Relaxed point defects in CaB6 (Pm-3m)

Each is one defect in a periodic cell, named by the atoms that it adds and removes. Nearby atoms may have rearranged, and its site needn't be the most stable one. Unless it was free, the lattice is the bulk crystal's, which may come from another functional.

One Ca vacancy (B156Ca25, charge -2), relaxed in r2SCAN+rVV10:
181
Lattice="12.3942 4.1314 0 0 12.3942 -4.1314 4.1314 0 12.3942" pbc="T T T"
B 10.332 14.462 -3.295
B 2.068 7.429 -2.063
B 2.073 9.094 -2.056
B 6.199 9.096 -2.066
B 0.837 10.332 -2.067
B 3.302 10.32 -2.058
B 4.968 10.327 -2.066
B 7.43 10.328 -2.067
B 9.096 10.329 -2.068
B 11.561 10.328 -2.066
B 2.064 11.559 -2.068
B 6.197 11.56 -2.067
B 10.329 11.559 -2.065
B 6.194 13.226 -2.066
B 10.322 13.224 -2.057
B 7.428 14.457 -2.064
B 9.095 14.45 -2.057
B 11.558 14.463 -2.067
B 2.066 6.194 -0.832
B 6.197 6.197 -0.832
B 10.332 6.194 -0.836
B 2.075 10.322 -0.83
B 6.199 10.327 -0.834
B 10.327 10.325 -0.834
B 10.321 14.451 -0.829
Ca 4.126 4.104 0.001
Ca 8.397 4.128 0.002
Ca 12.393 8.129 -0.002
Ca 8.29 8.236 0.001
Ca 4.124 8.267 -0.003
Ca 4.103 12.394 -0.008
Ca 8.267 12.398 -0.01
Ca 12.394 12.401 -0.027
B 2.063 2.065 0.836
B 6.199 2.066 0.833
B 2.064 6.197 0.835
B 6.197 6.197 0.835
B 10.331 6.194 0.836
B 2.066 10.329 0.835
B 6.196 10.328 0.831
B 10.328 10.33 0.833
B 10.328 14.46 0.836
B 2.065 0.837 2.062
B 3.302 2.075 2.071
B 4.968 2.066 2.066
B 2.075 3.302 2.073
B 6.201 3.298 2.067
B 10.332 3.295 2.064
B 2.066 4.968 2.067
B 6.197 4.965 2.066
B 10.331 4.968 2.063
B 3.298 6.199 2.066
B 4.964 6.196 2.067
B 7.427 6.197 2.068
B 9.093 6.206 2.074
B 11.558 6.195 2.063
B 13.231 6.195 2.064
B 2.065 7.43 2.066
B 6.194 7.428 2.068
B 10.321 7.433 2.073
B 2.064 9.096 2.065
B 6.197 9.095 2.062
B 10.326 9.099 2.065
B 3.297 10.327 2.069
B 4.965 10.328 2.065
B 7.428 10.326 2.062
B 9.095 10.332 2.065
B 11.559 10.329 2.064
B 13.226 10.329 2.066
B 2.066 11.561 2.067
B 6.196 11.56 2.065
B 10.328 11.562 2.065
B 6.198 13.226 2.065
B 10.328 13.228 2.067
B 9.097 14.46 2.068
B 11.559 14.461 2.066
B 13.227 14.46 2.063
B 2.076 2.073 3.3
B 6.197 2.064 3.298
B 2.066 6.2 3.298
B 6.194 6.197 3.3
B 10.321 6.206 3.302
B 6.197 10.326 3.295
B 10.326 10.332 3.297
B 10.328 14.46 3.299
B 14.458 14.458 3.297
Ca 12.396 4.133 4
Ca 4.128 4.122 4.127
Ca 8.29 4.133 4.105
Ca 12.393 8.234 4.104
Ca 8.263 8.263 4.131
Ca 12.398 12.403 4.135
Ca 4.133 8.291 4.158
Ca 8.237 12.392 4.157
Ca 4.13 12.392 4.262
B 2.069 2.068 4.966
B 6.198 2.065 4.964
B 6.2 6.194 4.966
B 10.329 6.2 4.968
B 6.205 10.32 4.961
B 10.332 10.329 4.963
B 14.46 10.326 4.964
B 10.329 14.462 4.964
B 14.451 14.452 4.962
B 3.3 2.066 6.2
B 4.967 2.065 6.198
B 7.43 2.066 6.194
B 6.199 3.298 6.195
B 10.328 3.3 6.197
B 6.199 4.963 6.198
B 10.33 4.966 6.197
B 14.461 4.965 6.196
B 3.3 6.196 6.196
B 4.967 6.196 6.198
B 7.431 6.194 6.198
B 9.098 6.2 6.201
B 11.562 6.198 6.197
B 13.229 6.199 6.193
B 6.2 7.426 6.197
B 10.33 7.431 6.201
B 14.462 7.43 6.198
B 6.205 9.092 6.189
B 10.332 9.098 6.195
B 14.46 9.096 6.196
B 3.295 10.331 6.199
B 4.968 10.332 6.2
B 7.433 10.32 6.188
B 9.099 10.328 6.194
B 11.562 10.33 6.196
B 13.228 10.327 6.196
B 6.195 11.558 6.2
B 10.328 11.561 6.196
B 14.461 11.558 6.196
B 6.195 13.231 6.199
B 10.324 13.228 6.195
B 14.452 13.223 6.189
B 11.559 14.459 6.196
B 13.225 14.451 6.191
B 14.461 15.689 6.201
B 6.199 2.065 7.426
B 6.198 6.196 7.43
B 10.33 6.198 7.431
B 14.46 6.197 7.427
B 6.195 10.331 7.426
B 10.329 10.329 7.428
B 14.462 10.328 7.428
B 10.328 14.46 7.43
B 14.463 14.461 7.427
Ca 4.132 4.124 8.29
Ca 8.259 4.129 8.272
Ca 12.424 4.132 8.271
Ca 8.236 8.29 8.262
Ca 12.403 8.258 8.266
Ca 4.133 8.397 8.264
Ca 8.13 12.398 8.26
Ca 12.4 12.422 8.262
B 6.206 2.075 9.092
B 6.199 6.201 9.097
B 10.327 6.198 9.097
B 14.451 6.204 9.092
B 6.195 10.331 9.099
B 10.329 10.328 9.094
B 14.46 10.332 9.095
B 4.968 2.063 10.329
B 7.432 2.076 10.32
B 9.098 2.069 10.327
B 6.204 3.302 10.32
B 10.333 3.299 10.329
B 6.197 4.967 10.328
B 10.33 4.966 10.33
B 14.461 4.967 10.331
B 4.965 6.199 10.329
B 7.43 6.196 10.33
B 9.097 6.197 10.329
B 11.558 6.199 10.329
B 13.224 6.206 10.321
B 15.689 6.193 10.33
B 10.326 7.43 10.328
B 14.453 7.432 10.319
B 14.459 9.097 10.326
B 6.194 2.064 11.557
